Relaxed structures: amorphous Sb39Ge29S32

A learned potential made each cell by melting and quenching, and DFT then relaxed it at 0 K.

A cell of the glass, with its volume free (Ge28S31Sb38), relaxed in r2SCAN+rVV10:
97
Lattice="13.8736 0 0 0 13.8736 0 0 0 13.8736" pbc="T T T"
Sb 13.512 11.106 0.11
S 5.413 12.213 0.116
Ge 12.512 5.644 0.187
Sb 7.845 11.658 0.199
Sb 2.482 4.275 0.662
Ge 10.096 5.376 0.822
Sb 7.681 8.299 1.11
S 9.621 3.178 1.164
S 8.627 13.727 1.199
Sb 2.416 0.432 1.628
Sb 4.574 2.417 1.615
S 1.028 2.576 1.957
Sb 13.707 7.377 2.025
Sb 5.128 7.261 2.086
S 6.345 5.077 2.214
Ge 6.766 0.441 2.429
S 12.929 5.092 2.444
S 7.76 10.432 2.359
Sb 11.296 8.939 2.494
Sb 9.352 6.852 2.915
S 2.906 10.769 3.247
Ge 9.898 2.612 3.293
S 11.478 1.034 3.398
S 13.335 11.699 3.594
S 7.859 1.879 3.936
S 2.989 4.924 4.043
Ge 1.702 3.14 4.113
S 2.807 1.265 4.623
Ge 1.084 10.437 4.567
Sb 6.364 12.451 4.558
Sb 9.997 13.269 4.561
S 10.347 4.257 4.744
Sb 0.899 7.751 4.849
Sb 5.519 8.15 4.802
Ge 4.442 10.625 4.913
Ge 11.155 9.249 5.139
S 13.81 3.511 5.403
Sb 8.394 8.752 5.409
Ge 11.921 11.592 5.413
Sb 5.442 2.943 5.593
Ge 6 0.447 6.451
Sb 13.583 1.306 6.546
Sb 12.451 7.377 6.522
Sb 8.153 11.382 6.503
Sb 1.454 12.153 6.519
Sb 2.455 5.626 6.576
Ge 9.515 3.355 6.657
Ge 2.41 1.267 6.97
Sb 10.222 0.781 7.105
Ge 7.193 3.965 7.339
Ge 4.414 7.571 7.264
S 3.669 3.263 7.438
S 8.63 7.389 7.441
Sb 3.729 10.751 7.606
Ge 4.149 13.528 7.802
Ge 6.587 6.335 7.853
Sb 13.004 11.576 8.056
Ge 7.754 0.585 8.189
S 10.819 4.372 8.215
Sb 0.281 8.833 8.326
S 0.89 5.936 8.917
Sb 6.969 10.438 8.945
Sb 9.891 9.998 9.145
Sb 13.36 2.569 9.173
Ge 7.376 2.703 9.432
S 1.37 0.98 9.783
S 6.804 6.003 10.112
S 3.558 7.67 10.129
Sb 11.15 0.995 10.281
Ge 0.563 12.785 10.288
Sb 7.357 12.923 10.336
Sb 9.827 3.583 10.37
Sb 4.62 13.816 10.412
S 11.477 6.669 10.631
Ge 12.872 8.42 10.625
Sb 2.779 11.251 10.632
Sb 4.956 2.817 10.733
Ge 2.063 5.938 10.826
S 10.671 11.669 10.84
Sb 9.39 7.891 11.109
Ge 5.384 7.274 11.288
S 6.337 9.233 11.934
S 0.574 7.702 12.131
Ge 11.864 10.205 12.069
Ge 1.979 3.018 12.193
Sb 13.138 3.649 12.26
Ge 1.499 9.774 12.518
Ge 4.55 10.585 12.649
Ge 13.822 13.427 12.614
S 8.48 5.659 13.048
S 1.989 0.623 13.073
S 4.843 5.95 13.051
S 10.266 9.011 13.122
Sb 11.837 1.242 13.154
Sb 6.324 2.162 13.197
Ge 6.612 4.717 13.856
S 3.231 9.206 13.855

A cell of the glass, with its volume free (Ge30S33Sb40), relaxed in r2SCAN+rVV10:
103
Lattice="14.176 0 0 0 14.176 0 0 0 14.176" pbc="T T T"
Sb 11.711 8.426 0.074
Sb 1.724 8.46 0.162
S 8.4 6.875 0.405
S 8.864 10.082 0.48
Ge 12.761 10.84 0.628
Ge 5.685 0.385 0.734
Sb 8.957 12.51 0.823
Ge 12.325 0.488 0.886
S 0.213 1.381 0.995
S 4.248 2.024 1.053
S 10.821 2.165 1.127
S 4.901 12.53 1.208
S 13.583 5.508 1.933
S 7.454 0.779 2.076
Ge 7.356 7.563 2.33
S 3.856 5.94 2.379
Sb 0.419 8.175 2.774
S 6.232 9.512 2.806
S 6.815 3.92 3.06
Sb 11.54 4.976 3.183
Ge 5.89 5.905 3.276
Sb 12.505 11.056 3.299
Sb 11.588 13.781 3.325
Sb 2.065 0.084 3.394
Sb 1.171 10.963 3.494
S 9.123 7.438 3.718
Sb 4.483 12.707 3.654
Sb 2.523 2.956 3.907
Sb 3.036 7.755 3.855
Ge 6.305 0.477 4.015
Ge 5.278 2.733 4.183
Sb 9.012 11.634 4.449
Sb 13.405 3.108 4.488
Ge 6.923 10.019 4.928
Sb 12.155 6.915 5.313
Ge 12.894 0.63 5.424
S 5.908 6.55 5.469
Ge 7.811 7.825 5.546
Sb 8.222 14.032 5.749
Sb 2.428 5.828 5.905
Ge 1.075 14.078 5.917
S 9.173 4.223 5.959
Ge 14.04 5.186 6.098
Sb 0.821 10.41 6.326
S 5.617 3.482 6.465
Sb 2.008 2.365 6.7
Sb 10.585 11.261 6.88
Sb 2.901 12.253 6.95
Ge 10.56 5.612 7.101
Sb 5.384 10.403 7.074
Sb 4.609 1.255 7.182
Sb 2.636 8.337 7.267
Ge 7.65 3.889 7.566
Sb 11.328 14.042 7.566
Sb 6.594 12.901 7.829
Sb 8.984 7.632 7.963
S 12.636 2.503 8.445
Sb 12.612 9.354 8.44
Ge 13.892 5.56 8.56
S 8.335 2.174 8.754
S 13.446 13.323 8.761
Sb 8.464 11.009 8.861
Sb 3.421 4.632 9.017
Sb 6.862 6.007 9.083
Sb 11.572 4.56 9.446
Sb 0.916 7.789 9.496
Sb 3.135 12.297 9.846
Ge 0.169 2.046 9.86
S 1.078 4.258 9.948
Sb 4.576 2.084 10
Ge 13.044 11.515 10.028
Ge 2.342 0.651 10.255
S 11.501 8.073 10.28
Sb 9.336 13.281 10.386
S 4.585 8.468 10.54
Ge 7.78 2.706 11.073
S 8.232 5.26 11.085
Sb 3.097 6.662 11.214
Sb 1.139 10.705 11.21
S 8.562 8.593 11.485
S 10.011 2.06 11.599
Ge 11.14 11.787 11.561
S 13.324 2.113 11.863
Ge 10.642 9.346 11.975
S 6.31 11.251 12.058
S 2.209 0.319 12.483
Ge 4.119 9.645 12.556
Ge 7.766 12.947 12.577
S 6.288 0.456 12.739
Sb 13.821 7.339 12.694
Ge 4.298 3.006 13.055
Ge 7.363 9.554 13.084
Ge 0.951 2.03 13.172
S 2.13 3.908 13.325
S 11.04 5.244 13.28
S 5.059 5.3 13.346
Ge 7.259 5.355 13.286
Ge 10.118 3.246 13.471
Ge 13.318 4.814 13.834
Ge 11.437 12.655 13.847
S 5.624 8.467 13.883
S 7.941 3.398 14.072
Sb 1.139 11.283 14.111

A cell of the glass, with its volume free (Ge28S31Sb38), relaxed in r2SCAN+rVV10:
97
Lattice="13.7962 0 0 0 13.7962 0 0 0 13.7962" pbc="T T T"
Ge 4.977 4.36 0.021
S 11.389 9.708 0.13
S 6.883 3.216 0.158
Ge 13.736 6.773 0.309
Ge 5.456 10.372 0.261
S 10.241 2.126 0.426
Ge 4.265 0.92 0.753
S 2.368 13.591 0.842
S 5.249 6.448 0.9
Sb 8.111 10.838 0.852
S 13.454 4.636 0.997
Ge 11.896 0.762 1.129
S 3.466 3.085 1.052
Sb 8.364 6.301 1.224
Sb 13.38 10.284 1.417
S 10.752 6.527 1.76
S 10.823 12.757 1.946
S 0.12 7.946 2.217
S 4.431 10.535 2.319
Ge 6.937 2.665 2.421
Ge 5.796 0.482 2.622
Sb 0.17 1.756 2.671
Sb 9.617 2.693 2.819
Sb 7.623 8.663 2.805
Ge 2.529 12.229 2.758
Sb 3.183 8.388 3.04
Ge 7.425 12.489 2.956
Ge 9.524 0.026 3.411
S 5.91 4.302 3.643
S 0.188 13.319 3.796
S 11.426 9.832 3.851
S 2.406 5.215 4.084
Sb 10.187 5.96 4.082
S 2.796 1.807 4.378
Ge 9.706 8.527 4.5
Ge 3.932 3.703 4.648
Sb 5.537 7.551 4.643
Sb 4.222 13.583 4.601
S 12.756 2.572 4.748
Sb 1.454 10.142 4.685
Sb 12.915 6.082 4.999
Ge 12.879 8.791 5.285
Ge 12.616 0.428 5.368
Sb 7.309 11.178 5.361
S 10.508 13.442 5.439
Sb 8.578 3.455 5.927
Sb 2.11 6.651 6.167
Ge 5.421 9.522 6.438
Sb 6.469 1.596 6.575
S 4.205 3.798 6.874
Ge 4.847 6.008 6.861
Ge 2.957 10.006 6.892
Sb 9.575 9.554 6.959
Ge 7.365 5.471 7.247
Ge 7.559 13.068 7.187
S 12.05 9.387 7.321
S 13.238 13.676 7.47
Sb 10.786 3.126 7.706
Sb 11.976 5.816 7.711
Sb 1.625 1.003 7.846
Sb 0.855 4.741 8.034
Ge 8.593 7.392 8.248
S 1.514 8.857 8.215
Sb 3.342 12.354 8.168
Sb 9.749 13.585 8.616
Sb 6.247 8.652 8.887
S 4.586 6.849 8.958
Ge 5.896 12.858 8.957
Sb 5.694 1.703 9.362
S 7.123 4.618 9.365
Ge 9.156 3.703 9.745
Sb 12.97 11.358 9.988
S 1.241 6.056 10.187
Ge 2.265 8.498 10.408
Sb 10.039 11.222 10.359
Sb 8.262 1.325 10.543
Sb 10.163 7.421 10.595
Sb 1.796 0.893 10.77
Sb 12.656 3.56 10.754
Sb 2.396 11.811 10.827
Sb 6.901 11.296 10.908
S 11.504 1.362 11.045
Ge 13.154 13.654 11.347
Ge 0.095 9.302 11.532
S 4.372 4.599 11.661
Sb 10.291 4.831 11.862
Ge 2.179 5.046 12.028
Ge 4.705 12.017 12.287
Sb 8.794 12.853 12.485
S 5.223 0.444 12.571
Ge 12.089 7.985 12.628
Sb 5.381 7.917 12.653
Sb 8.322 8.22 12.794
Sb 0.572 3.158 13.062
S 2.095 6.87 13.29
S 1.208 10.176 13.351
S 13.038 13.182 13.534

A cell of the glass, with its volume free (Ge30S33Sb40), relaxed in r2SCAN+rVV10:
103
Lattice="14.1051 0 0 0 14.1051 0 0 0 14.1051" pbc="T T T"
Sb 2.818 13.716 0.209
S 4.004 3.413 0.262
Ge 5.534 9.075 0.296
S 1.594 6.148 0.406
S 5.911 11.397 0.404
Ge 10.385 12.071 0.505
Sb 6.992 0.967 0.578
Ge 9.663 0.499 0.714
Sb 11.845 7.06 0.681
S 0.359 10.042 0.774
Sb 8.841 9.931 1.326
Sb 7.133 3.705 1.626
Sb 9.939 4.289 1.73
Ge 6.301 7.015 1.907
S 12.111 12.361 2.023
Ge 2.687 4.052 2.109
Ge 0.171 6.895 2.073
Sb 11.417 1.876 2.272
S 4.15 6.026 2.458
Sb 2.721 9.936 2.498
Ge 13 10.342 2.526
S 13.553 4.819 2.748
Sb 10.859 8.62 2.866
S 8.011 13.072 3.311
Sb 2.431 7.398 3.682
S 4.144 2.784 3.83
Ge 9.83 5.936 3.899
Sb 0.187 1.967 3.956
S 6.59 7.851 4.005
Sb 7.693 10.77 3.993
Ge 0.686 10.197 4.292
Sb 4.79 10.824 4.413
Ge 10.19 1.217 4.528
S 8.069 2.013 4.575
Ge 6.561 0.205 4.658
Sb 12.447 5.734 4.756
Sb 3.553 13.372 4.844
Sb 5.714 4.415 5.003
Sb 11.056 12.853 5.125
Ge 13.585 13.868 5.265
Ge 1.223 12.192 5.602
Sb 2.557 2.31 5.725
S 1.912 4.748 5.748
Ge 12.976 3.362 5.914
Sb 4.92 7.109 5.94
Sb 8.842 4.602 6.142
Sb 0.289 8.159 6.142
S 10.931 2.425 6.334
Sb 11.894 9.507 6.457
S 8.634 8.386 6.616
S 7.025 13.612 6.927
S 5.291 3.209 7.13
Ge 7.285 6.624 7.126
Sb 8.021 11.053 7.08
Sb 5.189 10.279 7.256
S 10.725 5.742 7.367
S 13.652 0.418 7.528
S 1.908 9.513 7.634
Sb 4.644 13.159 7.641
Ge 11.639 13.399 7.65
Ge 1.974 5.06 7.972
Ge 10.355 7.988 8.194
Sb 1.136 11.864 8.238
Ge 13.575 3.519 8.389
Ge 12.588 11.236 8.387
Sb 7.42 3.227 8.476
S 3.699 6.387 8.453
S 1.693 2.96 8.731
S 14.08 5.8 8.67
Sb 9.855 0.784 8.863
Sb 7.334 5.833 9.723
Ge 2.405 8.108 9.652
Sb 8.71 9.912 10.011
Sb 10.22 5.529 10.053
S 4.278 9.494 10.092
Sb 11.954 2.549 10.394
Ge 11.076 11.128 10.36
Ge 13.096 14.078 10.448
S 1.33 0.294 10.727
S 10.124 13.247 10.812
Sb 5.929 13.649 10.864
S 2.563 5.244 11.513
S 1.311 10.855 11.537
S 13.92 7.841 11.707
Sb 8.092 12.135 11.921
Ge 3.488 10.408 11.967
Sb 7.848 1.962 12.069
S 6.507 8.463 12.418
Ge 1.18 12.907 12.415
Ge 0.609 5.83 12.489
Sb 2.545 2.066 12.67
Sb 8.904 8.583 12.671
Ge 11.852 11.147 12.72
S 13.063 13.194 12.802
Ge 4.661 12.399 12.877
S 10.234 1.816 13.036
Sb 12.916 3.929 12.969
Sb 6.878 4.637 12.997
Sb 9.568 5.799 13.071
Ge 3.937 5.718 13.4
Ge 13.013 9.021 13.418
S 3.427 8.802 13.531
S 0.483 2.399 13.974

A cell of the glass, with its volume free (Ge28S31Sb38), relaxed in r2SCAN+rVV10:
97
Lattice="13.7459 0 0 0 13.7459 0 0 0 13.7459" pbc="T T T"
Sb 11.551 8.534 0.205
Ge 11.051 12.224 0.297
S 11.398 0.712 0.693
Sb 5.074 10.164 0.906
Sb 8.468 11.675 0.868
S 8.609 5.778 1.137
Sb 4.629 5.299 1.22
S 11.556 3.858 1.511
Sb 2.387 9.078 1.469
Sb 1.156 12.612 1.595
S 8.034 1.644 1.879
Sb 4.382 1.828 1.917
Sb 9.24 9.111 1.926
Sb 12.659 10.806 1.951
S 0.847 5.491 2.349
Sb 6.003 7.512 2.544
Sb 5.132 12.625 2.463
Ge 6.568 3.342 2.616
Ge 10.223 5.195 2.571
Ge 13.314 2.482 2.964
Ge 2.913 5.662 3.251
S 11.511 6.875 3.35
Ge 2.22 2.454 3.421
Sb 9.221 12.485 3.49
Ge 9.609 1.514 3.695
S 12.837 0.247 3.905
Sb 2.777 11.844 3.909
Sb 3.527 8.118 4.023
Ge 13.296 5.688 4.181
Sb 10.724 10.152 4.2
S 9.015 4.443 4.3
S 6.53 9.673 4.722
S 3.194 4.041 4.803
Ge 2.663 0.563 4.948
S 12.84 3.659 4.939
Sb 7.276 6.166 4.898
Ge 6.154 2.487 5.007
Sb 6.774 12.11 4.968
S 7.962 1.132 5.375
Ge 8.514 8.572 5.445
S 0.383 7.008 5.743
Ge 13.125 13.591 6.035
S 4.64 0.958 6.103
Ge 11.993 8.062 6.204
S 13.293 11.361 6.201
Ge 4.168 6.323 6.772
S 10.615 6.254 6.819
S 1.385 0.518 6.855
Sb 6.183 4.165 7.111
S 11.569 0.747 7.338
Sb 3.318 9.912 7.329
S 9.141 11.364 7.264
Sb 8.868 3.083 7.628
Sb 1.731 3.297 7.696
S 4.915 8.167 7.97
Ge 4.28 2.201 8.176
Sb 8.353 9.144 8.171
Sb 5.342 11.894 8.158
S 12.483 8.904 8.506
Ge 13.105 11.155 8.454
S 3.036 5.388 8.626
Sb 7.338 0.875 8.65
Ge 10.862 6.206 9.049
S 13.027 5.433 9.09
Ge 9.166 12.677 9.135
S 7.342 6.299 9.21
Sb 11.778 13.325 9.536
Sb 3.506 13.671 9.521
Sb 1.763 10.941 9.693
Ge 10.536 8.601 9.815
S 0.969 2.457 9.935
Sb 1.788 7.166 9.941
Ge 6.515 10.223 10.04
Sb 9.13 4.473 10.128
Ge 13.066 3.833 10.632
S 8.279 11.483 10.84
S 11.156 2.754 10.909
Ge 7.014 1.625 11.215
Ge 6.451 6.463 11.248
Sb 3.717 3.582 11.366
Sb 4.24 8.037 11.382
Sb 11.515 10.559 11.84
Sb 0.543 9.568 12.021
Ge 4.495 10.883 12.027
S 0.65 13.27 12.006
Sb 4.999 13.701 11.996
S 8.799 0.588 12.147
Ge 1.93 5.556 12.09
S 7.944 7.859 12.307
Sb 6.314 4.028 12.522
S 13.681 4.644 12.643
Sb 9.827 6.369 12.811
Ge 2.052 11.646 12.936
Ge 3.373 1.703 13.213
Sb 9.721 2.356 13.595
Ge 3.156 7.033 13.629
Sb 0.766 1.327 13.671

A cell of the glass, with its volume free (Ge30S33Sb40), relaxed in r2SCAN+rVV10:
103
Lattice="14.161 0 0 0 14.161 0 0 0 14.161" pbc="T T T"
Sb 13.24 5.875 0.003
S 5.32 9.349 0.07
Ge 8.265 13.582 0.227
Sb 0.892 12.121 0.54
Ge 5.287 7.19 0.597
Sb 13.597 9.626 0.561
S 6.556 0.794 0.794
Ge 1.599 5.361 0.784
S 8.045 11.428 0.794
S 7.485 7.167 1.048
S 9.951 0.479 1.23
Sb 7.951 4.784 1.369
Sb 2.06 8.905 1.474
Ge 11.324 12.841 1.461
S 1.388 3.247 1.743
Ge 13.535 13.916 1.766
Sb 4.901 12.326 2.327
Sb 4.383 3.516 2.432
S 10.355 9.069 2.437
Ge 9.676 11.201 2.415
Sb 3.503 6.346 2.456
Sb 2.248 11.397 2.935
Ge 12.583 9.16 3.008
S 12.108 2.636 3.118
S 9.713 5.14 3.187
S 6.434 4.582 3.379
Sb 12.736 6.456 3.4
Sb 9.84 2.577 3.985
Ge 1.31 3.779 3.97
S 4.4 14.102 4.031
S 8.129 13.824 4.159
Sb 0.547 14.051 4.216
Sb 5.8 10.434 4.272
Ge 8.246 11.572 4.408
S 7.797 8.114 4.523
Sb 1.184 6.365 4.626
S 3.361 3.214 4.694
Ge 13.647 2.298 4.756
Ge 8.985 6.27 5.111
Sb 12.272 12.802 5.06
Ge 6.248 0.155 5.248
Sb 5.589 7.133 5.177
Sb 1.705 9.555 5.521
Sb 12.993 10.026 5.549
S 6.545 2.282 5.881
Sb 11.425 7.016 5.931
S 9.582 10.916 6.173
S 10.281 2.408 6.382
Sb 7.136 5.121 6.663
Ge 12.467 2.846 6.865
Sb 1.901 12.059 7.062
S 6.258 13.348 7.243
S 4.724 8.227 7.293
Sb 5.728 10.835 7.276
Ge 4.94 2.091 7.543
Sb 0.839 5.676 7.505
Sb 2.078 1.103 7.612
Ge 12.35 5.201 7.656
Ge 12.297 13.137 7.727
Sb 9.627 12.534 8.063
S 7.793 7.058 8.24
Sb 1.692 8.386 8.18
S 4.54 4.239 8.308
Ge 9.924 8.36 8.435
Ge 2.375 3.682 8.666
Sb 13.135 9.19 8.731
Sb 13.376 1.183 8.783
Ge 14.001 11.687 8.751
Ge 8.478 4.071 9.103
Ge 5.687 7.255 9.342
Sb 3.584 11.349 9.263
Ge 6.029 0.892 9.589
Ge 10.725 5.09 9.602
Ge 7.223 10.797 9.617
S 9.601 10.57 9.684
Ge 3.669 14.044 9.659
S 9.063 1.991 9.977
S 10.583 7.226 10.505
S 6.322 9.07 10.71
Ge 7.136 13.078 10.821
Sb 12.048 3.353 11.126
S 7.605 4.912 11.117
Sb 1.883 3.736 11.322
Sb 13.859 5.607 11.308
Sb 0.561 11.996 11.385
Sb 1.92 0.553 11.589
Sb 2.652 8.089 11.553
Sb 14.058 8.91 11.646
S 5.796 2.138 11.673
Sb 12.284 13.575 12.017
Ge 8.307 2.544 12.115
Sb 8.647 6.923 12.25
S 8.771 13.964 12.226
S 5.501 12.602 12.346
Ge 2.894 5.695 12.798
Ge 5.265 0.503 13.14
S 5.137 5.698 13.057
Ge 3.234 9.963 13.431
S 11.401 11.87 13.565
S 3.149 0.695 13.765
Sb 13.665 1.334 13.791
S 10.071 5.794 13.818
Sb 11.592 3.403 14.003
